Relaxed surfaces of V5GaSb2 (I4/mcm)

Miller indices refer to the conventional cell with roughly a = 10.1 Å, c = 4.9 Å. A slab's termination, or an adsorbate's site, needn't be the most stable one. Unless it was free, the lattice is the bulk crystal's, which may come from another functional.

A (100) slab (6 Ga, 12 Sb and 30 V atoms, net moment 0.2 μB), relaxed in r2SCAN:
48
Lattice="4.9921 0 0 0 10.2239 0 0 0 30.5003" pbc="T T F"
V 3.205 0.771 7.949
V 0.712 9.452 7.955
Sb 0.726 2.005 8.224
Sb 3.224 8.219 8.223
V 3.249 2.795 9.444
V 0.754 7.431 9.444
V 1.991 0.002 10.003
V 4.488 10.22 10.005
Ga 1.997 5.122 10.102
Ga 4.493 5.103 10.102
V 0.77 2.83 10.898
V 3.268 7.395 10.897
Sb 3.252 1.639 11.83
Sb 0.757 8.585 11.831
V 3.21 4.322 12.383
V 0.713 5.902 12.384
V 0.744 0.782 13.017
V 3.241 9.442 13.017
Sb 0.75 3.436 13.55
Sb 3.246 6.788 13.55
V 3.284 2.256 14.48
V 0.787 7.967 14.481
Ga 2.011 0 15.25
Ga 4.507 0 15.25
V 1.996 5.112 15.25
V 4.492 5.112 15.25
V 0.787 2.257 16.019
V 3.284 7.967 16.02
Sb 3.246 3.436 16.95
Sb 0.75 6.788 16.95
V 3.241 0.782 17.483
V 0.744 9.442 17.484
V 0.713 4.322 18.116
V 3.21 5.902 18.117
Sb 0.757 1.639 18.669
Sb 3.252 8.585 18.67
V 3.268 2.829 19.603
V 0.77 7.394 19.603
Ga 1.997 5.101 20.398
Ga 4.493 5.121 20.399
V 4.488 0.004 20.495
V 1.991 10.222 20.497
V 0.754 2.793 21.057
V 3.249 7.429 21.056
Sb 3.224 2.005 22.277
Sb 0.726 8.219 22.276
V 0.712 0.772 22.546
V 3.205 9.453 22.551

A (321) slab (10 Ga, 20 Sb and 50 V atoms, net moment 0.2 μB), relaxed in r2SCAN with the first 30 atoms held:
80
Lattice="7.6481 0 0 3.5751 13.8358 0 0 0 26.0203" pbc="T T F"
V 5.856 2.811 10.989
Sb 4.855 5.569 10.951
V 4.204 8.431 10.976
V 10.003 10.71 11.089
V 2.195 5.912 11.161
Ga 3.982 12.83 11.161
Sb 3.417 1.649 11.344
Sb 7.806 12.186 12.211
Ga 7.241 1.006 12.394
V 9.028 7.924 12.394
V 1.198 3.182 12.5
V 5.39 10.969 12.531
V 6.997 5.461 12.613
Sb 6.369 8.267 12.604
V 2.035 0.021 13.018
V 4.007 3.947 12.969
Sb 3.225 9.593 13.417
V 10.223 12.454 13.441
V 4.226 6.835 13.455
V 4.799 0.897 13.554
Ga 6.426 3.018 13.627
V 8.214 9.935 13.627
Sb 1.788 5.673 13.809
Sb 2.602 2.374 14.677
Ga 5.612 5.029 14.859
V 7.399 11.947 14.859
V 7.834 1.156 14.997
V 7.217 7.205 14.966
V 5.368 9.484 15.079
Sb 4.739 12.29 15.069
Sb 8.994 11.463 6.642
Sb 3.351 4.373 7.146
Sb 1.935 0.101 7.603
Ga 6.516 6.622 7.561
V 7.895 9.167 7.804
V 1.174 2.792 7.906
V 6.411 11.325 7.968
V 8.926 5.862 8.226
Sb 6.374 1.509 8.345
V 3.071 10.035 8.262
V 3.689 1.947 8.606
V 5.683 4.328 8.6
Ga 5.48 8.774 8.552
V 3.928 6.668 8.72
V 10.885 12.599 8.655
V 8.516 11.575 9.309
Sb 9.428 8.188 9.732
V 3.014 3.883 9.883
Ga 4.8 10.807 9.967
V 6.391 12.943 10.034
V 0.929 1.422 10.106
Sb 7.964 4.265 10.132
V 6.986 7 10.143
V 7.193 9.836 10.487
V 9.252 13.762 10.533
V 8.038 4.029 15.49
V 2.342 7.89 15.596
V 10.215 10.831 15.814
V 5.053 2.667 15.934
Sb 9.284 13.585 15.877
V 3.218 4.923 15.987
Ga 4.79 7.082 16.036
V 3.04 0.157 16.138
Sb 7.785 9.642 16.254
V 2.229 2.118 17.347
V 6.273 5.273 17.407
Ga 3.963 9.18 17.432
V 5.605 11.239 17.362
V 3.903 13.657 17.406
Sb 7.241 2.528 17.729
V 1.391 4.611 17.668
V 8.259 11.883 17.715
V 6.286 8.078 17.817
V 4.847 1.171 18.048
V 3.279 6.644 18.048
V 9.231 9.237 18.426
Ga 3.059 11.398 18.426
Sb 3.97 3.93 18.486
Sb 6.268 13.541 18.884
Sb 8.277 6.732 19.029

A (110) slab (8 Ga, 16 Sb and 40 V atoms), relaxed in r2SCAN:
64
Lattice="4.9921 0 0 0 14.4587 0 0 0 29.0187" pbc="T T F"
Ga 1.248 -0.001 7.45
Ga 3.744 -0.001 7.473
Sb 4.931 3.559 8.172
Sb 2.558 10.899 8.173
V 2.494 2.109 8.468
V 0.003 12.349 8.468
V 2.382 4.692 8.569
V 0.114 9.764 8.567
V 0.03 1.119 9.547
V 2.466 13.339 9.547
V 4.947 5.972 9.652
V 2.541 8.486 9.652
V 1.224 3.604 10.779
V 3.763 3.639 10.809
V 3.725 10.821 10.809
V 1.273 10.854 10.779
Sb 2.468 6.022 10.857
Sb 0.028 8.437 10.856
Sb 2.505 1.229 10.968
Sb 4.984 13.229 10.969
V 4.974 1.036 12.418
V 0.015 6.166 12.358
V 2.481 8.293 12.358
V 2.514 13.423 12.418
Sb 0.006 3.601 13.234
Sb 2.489 10.857 13.234
V 2.516 5.069 13.449
V 4.972 9.391 13.448
V 2.479 2.149 13.505
V 0.016 12.311 13.505
Ga 1.248 0 14.548
Ga 3.744 0 14.549
Ga 1.248 7.229 14.469
Ga 3.744 7.229 14.471
V 4.975 5.081 15.514
V 2.512 9.377 15.513
V 0.02 2.16 15.57
V 2.476 12.297 15.57
Sb 2.502 3.629 15.785
Sb 4.985 10.831 15.785
V 2.478 6.194 16.601
V 0.018 8.265 16.601
V 2.511 1.064 16.661
V 4.977 13.396 16.66
Sb 2.487 8.459 18.05
Sb 0.009 6 18.05
Sb 4.964 1.207 18.162
V 1.267 3.591 18.21
V 3.72 3.625 18.24
V 3.769 10.834 18.24
V 1.229 10.868 18.21
Sb 2.524 13.251 18.163
V 2.451 1.258 19.367
V 0.045 13.202 19.367
V 2.526 6.111 19.472
V 4.962 8.349 19.471
V 4.878 2.537 20.449
V 2.61 11.924 20.452
V 4.99 5.121 20.551
V 2.499 9.339 20.55
Sb 2.434 3.67 20.846
Sb 0.062 10.789 20.846
Ga 1.248 7.23 21.546
Ga 3.744 7.23 21.569

A (101) slab (6 Ga, 12 Sb and 30 V atoms, net moment 3 μB), relaxed in r2SCAN with the first 16 atoms held:
48
Lattice="7.6481 0 0 0.8146 7.6046 0 0 0 27.3386" pbc="T T F"
V 7.462 2.863 11.766
Sb 5.046 6.8 12.135
V 2.849 1.52 12.353
Ga 0.407 0.366 12.517
V 4.639 4.168 12.517
V 7.485 5.686 12.618
Sb 1.979 4.044 12.899
V 5.613 1.201 13.33
V 2.827 6.383 14.009
Sb 6.484 3.561 14.378
V 1 1.939 14.596
V 3.824 3.436 14.76
Ga 8.055 7.239 14.76
V 5.636 6.105 14.861
Sb 3.417 0.805 15.142
V 0.978 4.721 15.573
V 1.239 4.233 7.54
Sb 5.82 0.548 7.57
Ga 2.032 1.783 7.888
V 6.38 5.478 7.962
V 4.431 2.896 8.09
Sb 3.601 5.548 8.154
V 1.374 7.141 8.452
V 7.24 2.591 8.845
V 3.636 0.226 9.458
V 2.662 3.434 10.038
Sb 8.069 4.976 9.988
V 5.389 4.921 10.185
Ga 1.272 1.163 10.288
V 7.294 7.575 10.384
Sb 5.047 2.252 10.692
V 2.614 6.209 11.001
V 5.818 1.371 16.333
Sb 3.418 5.355 16.578
V 1.198 0.046 16.877
Ga 7.182 6.45 16.981
V 3.091 2.689 17.102
V 5.829 4.175 17.166
Sb 0.395 2.602 17.279
V 4.833 7.307 17.874
V 1.17 4.991 18.443
V 7.108 0.48 18.799
Sb 4.856 2.017 19.144
V 3.994 4.623 19.125
V 2.064 2.076 19.327
Ga 6.418 5.779 19.376
V 7.211 3.327 19.744
Sb 2.603 6.993 19.707
